Relaxed structures: Cmcm VB(001) on P63/mmc AuSn(10-10)

4 cells of VB(001) on 2 of AuSn(10-10), with [1-10] along [1-210]; the film is strained by +1.3% and −1.5% in the plane and +0.2% along its normal. The learned potential PET-MAD placed the film on the substrate, for up to three pairs of terminations. DFT then relaxed up to 6 Å on each side of the interface, with the rest of the substrate held and the rest of the film rigid, and the same atoms of each slab alone.

The interface (16 Au, 32 B, 16 Sn and 32 V atoms), relaxed in r2SCAN+rVV10:
96
Lattice="4.3343 0 0 0 11.171 0 0 0 38.4" pbc="T T F"
Sn 0.019 1.395 6.511
Sn 0.019 6.981 6.511
Au 2.187 2.8 7.654
Au 2.185 5.575 7.662
Au 2.187 8.386 7.654
Au 2.185 11.161 7.662
Sn 0.018 4.188 8.768
Sn 0.018 9.774 8.768
Sn 2.168 1.397 10.15
Sn 2.168 6.983 10.15
Au 0 0 11.309
Au 0 2.793 11.309
Au 0 5.585 11.309
Au 0 8.378 11.309
Sn 2.167 4.189 12.56
Sn 2.167 9.775 12.56
Sn 0 1.396 13.811
Sn 0 6.982 13.811
Au 2.153 0.016 14.987
Au 2.156 2.808 15.107
Au 2.18 5.575 15.072
Au 2.163 8.361 15.061
Sn 4.332 9.794 16.14
Sn 4.326 4.213 16.418
Sn 2.261 1.494 17.543
Sn 2.712 6.872 17.528
Au 0.03 -0.001 18.516
Au 0.463 8.39 18.477
Sn 3.474 3.905 19.315
Au 1.101 5.995 19.544
Sn 2.356 9.868 19.938
Au 1.159 1.863 20.105
B 2.42 0.438 21.61
B 0.265 5.919 21.63
V 1.225 7.922 21.608
B 3.507 8.717 21.646
V 0.153 10.749 21.598
V 3.408 2.425 21.684
B 1.32 3.255 21.722
V 2.376 5.134 21.671
V 3.366 7.107 23.045
V 2.274 9.911 23.03
B 3.343 0.741 23.066
V 1.19 1.534 23.064
B 2.265 3.533 23.137
V 0.114 4.318 23.107
B 1.189 6.317 23.075
B 0.091 9.122 23.066
V 1.267 7.963 24.545
B 3.474 8.762 24.547
V 0.184 10.751 24.546
B 2.395 0.377 24.55
V 3.44 2.364 24.575
B 1.314 3.166 24.586
V 2.357 5.17 24.576
B 0.235 5.972 24.561
B 3.334 0.729 26.042
V 1.208 1.529 26.038
V 0.125 4.33 26.041
B 1.168 6.328 26.044
V 3.375 7.124 26.03
B 0.083 9.115 26.037
V 2.29 9.912 26.027
B 2.254 3.527 26.055
B 2.397 0.379 27.516
V 3.446 2.375 27.52
B 1.313 3.172 27.516
V 2.362 5.168 27.52
B 0.229 5.965 27.516
V 1.278 7.961 27.52
B 3.48 8.758 27.516
V 0.195 10.754 27.52
B 3.335 0.734 28.997
V 1.204 1.534 28.987
B 2.252 3.527 28.997
V 0.121 4.326 28.987
B 1.168 6.32 28.997
V 3.371 7.119 28.987
B 0.085 9.113 28.997
V 2.288 9.912 28.987
B 2.372 0.369 30.466
V 3.449 2.376 30.52
B 1.289 3.161 30.466
V 2.366 5.168 30.52
B 0.205 5.954 30.466
V 1.282 7.961 30.52
B 3.456 8.747 30.466
V 0.199 10.754 30.52
B 3.263 0.708 31.91
V 1.26 1.549 31.909
B 2.179 3.501 31.91
V 0.176 4.342 31.909
B 1.096 6.294 31.91
V 3.427 7.135 31.909
B 0.012 9.087 31.91
V 2.344 9.927 31.909

The strained slab of Cmcm VB(001) alone (32 B and 32 V atoms), relaxed in r2SCAN+rVV10:
64
Lattice="4.3343 0 0 0 11.171 0 0 0 24" pbc="T T F"
B 2.452 0.415 6.87
V 3.382 2.363 6.888
B 1.368 3.207 6.87
V 2.299 5.156 6.888
B 0.285 6 6.87
V 1.215 7.948 6.888
B 3.535 8.793 6.87
V 0.132 10.741 6.888
B 3.355 0.753 8.323
V 1.203 1.542 8.254
B 2.271 3.546 8.323
V 0.119 4.335 8.254
B 1.188 6.339 8.323
V 3.37 7.128 8.254
B 0.104 9.132 8.323
V 2.286 9.921 8.254
B 2.392 0.389 9.781
V 3.434 2.381 9.782
B 1.309 3.182 9.781
V 2.35 5.174 9.782
B 0.225 5.974 9.781
V 1.267 7.967 9.782
B 3.476 8.767 9.781
V 0.183 10.759 9.782
B 3.335 0.745 11.265
V 1.21 1.544 11.253
B 2.252 3.538 11.265
V 0.126 4.337 11.253
B 1.168 6.331 11.265
V 3.377 7.13 11.253
B 0.085 9.124 11.265
V 2.293 9.922 11.253
B 2.396 0.389 12.735
V 3.446 2.385 12.739
B 1.313 3.181 12.735
V 2.362 5.177 12.739
B 0.229 5.974 12.735
V 1.278 7.97 12.739
B 3.48 8.767 12.735
V 0.195 10.763 12.739
B 3.335 0.743 14.217
V 1.204 1.543 14.206
B 2.251 3.536 14.217
V 0.121 4.335 14.206
B 1.168 6.329 14.217
V 3.371 7.128 14.206
B 0.084 9.122 14.217
V 2.288 9.921 14.206
B 2.372 0.378 15.686
V 3.449 2.385 15.739
B 1.288 3.171 15.686
V 2.366 5.178 15.739
B 0.205 5.963 15.686
V 1.282 7.97 15.739
B 3.456 8.756 15.686
V 0.198 10.763 15.739
B 3.263 0.718 17.129
V 1.26 1.558 17.129
B 2.179 3.51 17.129
V 0.176 4.351 17.129
B 1.096 6.303 17.129
V 3.427 7.144 17.129
B 0.012 9.096 17.129
V 2.343 9.937 17.129
